Relaxed crystal structures

NaMoO2 (P-1), relaxed in r2SCAN+U:
{"group": "P-1", "cell": {"a": 5.788, "b": 5.847, "c": 6.646, "alpha": 116.32, "beta": 90.15, "gamma": 119.2}, "sites": [["Na", "2i", 0.0077, 0.2501, 0.0091], ["Na", "2i", 0.4912, 0.2477, 0.0202], ["Mo", "2i", 0.04, 0.79, 0.4921], ["Mo", "2i", 0.4926, 0.7796, 0.4982], ["O", "2i", 0.2265, 0.7162, 0.7103], ["O", "2i", 0.2564, 0.2494, 0.7368], ["O", "2i", 0.2623, 0.2853, 0.3147], ["O", "2i", 0.2637, 0.7624, 0.2418]]}

Na2MoO4 (Fd-3m), relaxed in r2SCAN+U:
{"group": "Fd-3m", "origin": 2, "cell": {"a": 9.07}, "sites": [["Mo", "8a", 0.125, 0.125, 0.125], ["Na", "16d", 0.5, 0.5, 0.5], ["O", "32e", 0.2379, 0.2379, 0.2379]]}

Na2MoO4 (Cmcm), relaxed in r2SCAN+U:
{"group": "Cmcm", "cell": {"a": 6.17, "b": 9.421, "c": 7.163}, "sites": [["Mo", "4c", 0, 0.3545, 0.25], ["Na", "4c", 0, 0.6861, 0.25], ["Na", "4a", 0, 0, 0], ["O", "8f", 0, 0.2459, 0.05], ["O", "8g", 0.2314, 0.467, 0.25]]}

Na3MoO4Cl (P4/nmm), relaxed in r2SCAN+U:
{"group": "P4/nmm", "origin": 2, "cell": {"a": 7.458, "c": 5.305}, "sites": [["Mo", "2a", 0.75, 0.25, 0], ["Cl", "2c", 0.25, 0.25, 0.6589], ["Na", "2c", 0.25, 0.25, 0.144], ["Na", "4e", 0, 0, 0.5], ["O", "8i", 0.25, 0.5603, 0.2011]]}

Na3MoO4I (P4/nmm), relaxed in r2SCAN+U:
{"group": "P4/nmm", "origin": 2, "cell": {"a": 7.642, "c": 5.713}, "sites": [["Mo", "2a", 0.75, 0.25, 0], ["I", "2c", 0.25, 0.25, 0.6918], ["Na", "2c", 0.25, 0.25, 0.1771], ["Na", "4e", 0, 0, 0.5], ["O", "8i", 0.25, 0.5649, 0.1891]]}

NaMoSbO6 (Ima2), relaxed in r2SCAN+U:
{"group": "Ima2", "cell": {"a": 7.131, "b": 9.925, "c": 7.756}, "sites": [["Sb", "4a", 0, 0, 0.25], ["Mo", "4b", 0.25, 0.733, 0.0439], ["Na", "4b", 0.25, 0.2399, -0.0119], ["O", "4b", 0.25, 0.0842, 0.2498], ["O", "4b", 0.25, 0.6707, 0.2492], ["O", "8c", 0.4373, 0.8709, 0.4346], ["O", "8c", 0.4381, 0.8671, 0.0702]]}

NaNbMoO6 (Ima2), relaxed in r2SCAN+U:
{"group": "Ima2", "cell": {"a": 7.254, "b": 10.173, "c": 7.608}, "sites": [["Nb", "4a", 0, 0, 0.25], ["Mo", "4b", 0.25, 0.722, 0.0603], ["Na", "4b", 0.25, 0.2651, 0.0189], ["O", "4b", 0.25, 0.0722, 0.2801], ["O", "4b", 0.25, 0.6778, 0.2794], ["O", "8c", 0.4359, 0.873, 0.465], ["O", "8c", 0.4325, 0.8677, 0.0927]]}

NaTaMoO6 (Ima2), relaxed in r2SCAN+U:
{"group": "Ima2", "cell": {"a": 7.259, "b": 9.946, "c": 7.78}, "sites": [["Ta", "4a", 0, 0, 0.25], ["Mo", "4b", 0.25, 0.7259, 0.0532], ["Na", "4b", 0.25, 0.2498, 0.0011], ["O", "4b", 0.25, 0.0768, 0.2599], ["O", "4b", 0.25, 0.6642, 0.2583], ["O", "8c", 0.433, 0.8723, 0.4433], ["O", "8c", 0.4316, 0.8658, 0.0835]]}

NaMoSbO6 (P63), relaxed in r2SCAN+U:
{"group": "P6_3", "cell": {"a": 5.27, "c": 10.974}, "sites": [["Sb", "2a", 0, 0, 0], ["Mo", "2b", "2/3", "1/3", 0.0358], ["Na", "2b", "1/3", "2/3", 0.2442], ["O", "6c", 0.7212, 0.6697, 0.1149], ["O", "6c", 0.9177, 0.6422, 0.916]]}

Na3MoO4Br (P4/nmm), relaxed in r2SCAN+U:
{"group": "P4/nmm", "origin": 2, "cell": {"a": 7.518, "c": 5.453}, "sites": [["Mo", "2a", 0.75, 0.25, 0], ["Br", "2c", 0.25, 0.25, 0.6713], ["Na", "2c", 0.25, 0.25, 0.157], ["Na", "4e", 0, 0, 0.5], ["O", "8i", 0.25, 0.5619, 0.1969]]}
